Relaxed structures: Fm-3m Au(111) on Pm-3m MgPd(111)

7 cells of Au(111) on 3 of MgPd(111), with [2-31] along [1-21]; the film is strained by +0.1% and +0.1% in the plane and −0.1% along its normal. The learned potential PET-MAD placed the film on the substrate, for up to three pairs of terminations. DFT then relaxed up to 6 Å on each side of the interface, with the rest of the substrate held and the rest of the film rigid, and the same atoms of each slab alone.

The interface (Au35Mg21Pd21), relaxed in r2SCAN+rVV10:
77
Lattice="0 7.6968 0 -6.6656 -3.8484 0 0 0 38.4" pbc="T T F"
Mg -6.662 -1.28 7.603
Mg -2.218 -1.28 7.603
Mg -4.44 2.569 7.603
Pd -4.441 -2.563 8.637
Pd -6.663 1.285 8.637
Pd -2.219 1.285 8.637
Mg -6.662 -3.846 9.377
Mg -4.44 0.002 9.377
Mg -2.218 3.85 9.377
Pd -6.663 -1.282 10.328
Pd -4.441 2.566 10.328
Pd -2.219 6.415 10.328
Mg -6.664 1.282 11.257
Mg -2.22 1.282 11.257
Mg -4.442 5.131 11.257
Pd -6.665 -3.848 12.13
Pd -4.443 0 12.13
Pd -2.221 3.848 12.13
Mg -2.222 -1.283 13.026
Mg -4.444 2.566 13.026
Mg 0 2.566 13.026
Pd -4.444 -2.566 13.933
Pd -2.222 1.283 13.933
Pd 0 5.131 13.933
Mg -6.665 -3.848 14.825
Mg -4.444 0 14.834
Mg -2.223 3.848 14.851
Pd -6.662 -1.272 15.79
Pd -2.231 -1.286 15.789
Pd -4.435 2.556 15.793
Mg -2.206 1.281 16.608
Mg -4.452 5.12 16.608
Mg -0.006 5.146 16.61
Pd -6.664 -3.847 17.434
Pd -4.441 0.002 17.493
Pd -2.22 3.849 17.548
Mg -2.512 -1.411 18.723
Mg -6.631 -0.964 18.721
Mg -4.189 2.381 18.721
Pd -1.867 1.097 19.131
Pd -4.787 4.92 19.131
Pd -0.019 5.541 19.134
Au -2.221 3.851 20.414
Au -0.195 1.637 21.212
Au -5.161 3.201 21.211
Au -1.322 6.717 21.222
Au -3.991 -1.604 21.361
Au -6.073 0.418 21.367
Au -3.272 1.215 21.366
Au -6.655 -3.841 23.634
Au -1.85 2.255 23.574
Au -3.779 4.34 23.564
Au -1.009 4.974 23.577
Au -5.688 -1.132 23.673
Au -2.825 -0.51 23.669
Au -4.791 1.659 23.672
Au -5.38 -2.748 25.984
Au -4.428 0.001 25.984
Au -1.571 0.551 25.984
Au -6.332 2.2 25.984
Au -3.475 2.75 25.984
Au -0.619 3.3 25.984
Au -2.523 5.499 25.984
Au -4.108 -1.65 28.353
Au -6.012 0.549 28.353
Au -3.155 1.099 28.353
Au -0.299 1.649 28.353
Au -5.06 3.298 28.353
Au -2.203 3.848 28.353
Au -1.251 6.597 28.353
Au -5.698 -1.1 30.778
Au -2.841 -0.55 30.778
Au -4.745 1.649 30.778
Au -1.889 2.199 30.778
Au -6.65 3.848 30.778
Au -3.793 4.398 30.778
Au -0.936 4.948 30.778

The strained slab of Fm-3m Au(111) alone (Au35), relaxed in r2SCAN+rVV10:
35
Lattice="0 7.6968 0 -6.6656 -3.8484 0 0 0 23.04" pbc="T T F"
Au -4.154 -1.618 6.791
Au -6.058 0.581 6.791
Au -3.202 1.131 6.791
Au -0.345 1.681 6.791
Au -5.106 3.33 6.791
Au -2.249 3.88 6.79
Au -1.297 6.628 6.791
Au -5.73 -1.069 9.177
Au -2.873 -0.519 9.177
Au -0.017 0.03 9.177
Au -4.778 1.679 9.177
Au -1.922 2.23 9.177
Au -3.826 4.429 9.177
Au -0.969 4.978 9.177
Au -5.397 -2.73 11.528
Au -4.445 0.019 11.528
Au -1.588 0.569 11.528
Au -6.349 2.218 11.528
Au -3.493 2.768 11.528
Au -0.636 3.317 11.528
Au -2.54 5.516 11.528
Au -4.125 -1.632 13.896
Au -6.029 0.567 13.896
Au -3.173 1.117 13.896
Au -0.316 1.667 13.896
Au -5.077 3.316 13.896
Au -2.22 3.866 13.896
Au -1.268 6.615 13.896
Au -5.715 -1.082 16.322
Au -2.858 -0.532 16.322
Au -0.001 0.018 16.322
Au -4.762 1.667 16.322
Au -1.906 2.217 16.322
Au -3.81 4.416 16.322
Au -0.953 4.965 16.322

The interface (Au35Mg21Pd21), relaxed in r2SCAN+rVV10:
77
Lattice="0 7.6968 0 -6.6656 -3.8484 0 0 0 38.4" pbc="T T F"
Pd -4.441 -2.562 7.684
Pd -6.663 1.286 7.684
Pd -2.219 1.286 7.684
Mg -6.662 -3.846 8.307
Mg -4.441 0.002 8.307
Mg -2.219 3.851 8.307
Pd -6.662 -1.281 9.201
Pd -2.219 -1.281 9.201
Pd -4.441 2.568 9.201
Mg -4.443 -2.566 10.188
Mg -6.665 1.283 10.188
Mg -2.221 1.283 10.188
Pd -6.665 -3.848 11.077
Pd -4.443 0 11.077
Pd -2.221 3.849 11.077
Mg -2.222 -1.283 11.94
Mg -4.443 2.565 11.94
Mg 0 2.565 11.94
Pd -4.444 -2.566 12.854
Pd -2.222 1.283 12.854
Pd 0 5.131 12.854
Mg -4.444 0 13.762
Mg 0 0 13.762
Mg -2.222 3.848 13.762
Pd -6.665 -1.286 14.642
Pd -4.444 2.564 14.654
Pd -2.221 6.413 14.654
Mg -4.436 -2.561 15.59
Mg -2.219 1.273 15.597
Mg -0.009 5.13 15.598
Pd -4.464 0.018 16.479
Pd -2.23 3.818 16.478
Pd -6.636 3.852 16.481
Mg -0.002 2.563 17.349
Mg -4.441 2.559 17.422
Mg -2.221 6.413 17.361
Pd -2.286 1.196 18.302
Pd -4.338 5.106 18.282
Pd -0.035 5.235 18.307
Mg -6.62 -3.681 19.138
Mg -4.614 -0.067 19.134
Mg -2.091 3.732 19.133
Au -2.211 6.407 20.13
Au -5.127 -1.994 20.995
Au -1.323 1.568 21.009
Au -0.164 4.177 20.997
Au -3.937 0.867 21.403
Au -6.061 2.92 21.377
Au -3.249 3.753 21.402
Au -6.635 -1.325 23.451
Au -3.765 -0.891 23.546
Au -1.02 -0.186 23.526
Au -1.791 4.78 23.538
Au -5.648 1.344 23.648
Au -4.83 4.172 23.648
Au -2.784 2.042 23.651
Au -6.318 -2.986 25.942
Au -5.366 -0.237 25.942
Au -2.509 0.313 25.942
Au -4.414 2.512 25.942
Au -1.557 3.061 25.942
Au -3.462 5.26 25.942
Au -0.605 5.81 25.942
Au -5.046 -1.888 28.311
Au -4.094 0.861 28.311
Au -1.237 1.411 28.311
Au -5.998 3.06 28.311
Au -3.142 3.61 28.311
Au -0.285 4.159 28.311
Au -2.189 6.358 28.311
Au -6.636 -1.338 30.736
Au -3.779 -0.788 30.736
Au -0.922 -0.239 30.736
Au -5.684 1.411 30.736
Au -2.827 1.961 30.736
Au -4.731 4.16 30.736
Au -1.875 4.709 30.736
